Relaxed surfaces of SiGeHf2Te2 (Pccm)

Miller indices refer to the conventional cell with roughly a = 5.2 Å, b = 10.3 Å, c = 5.2 Å. A slab's termination, or an adsorbate's site, needn't be the most stable one. Unless it was free, the lattice is the bulk crystal's, which may come from another functional.

A (010) slab (4 Ge, 8 Hf, 4 Si and 8 Te atoms), relaxed in r2SCAN:
24
Lattice="5.2124 0 0 0 5.2285 0 0 0 32.2353" pbc="T T F"
Te 2.606 1.321 7.517
Te 0 3.907 7.517
Hf 0 1.279 8.897
Hf 2.606 3.949 8.897
Si 1.303 0 11.005
Si 3.909 0 11.005
Ge 1.303 2.614 11.004
Ge 3.909 2.614 11.004
Hf 2.606 1.28 13.115
Hf 0 3.948 13.115
Te 0 1.319 14.477
Te 2.606 3.91 14.477
Te 2.606 1.319 17.758
Te 0 3.91 17.758
Hf 0 1.28 19.12
Hf 2.606 3.948 19.12
Si 1.303 0 21.231
Si 3.909 0 21.231
Ge 1.303 2.614 21.232
Ge 3.909 2.614 21.232
Hf 2.606 1.279 23.339
Hf 0 3.949 23.339
Te 0 1.321 24.718
Te 2.606 3.907 24.718
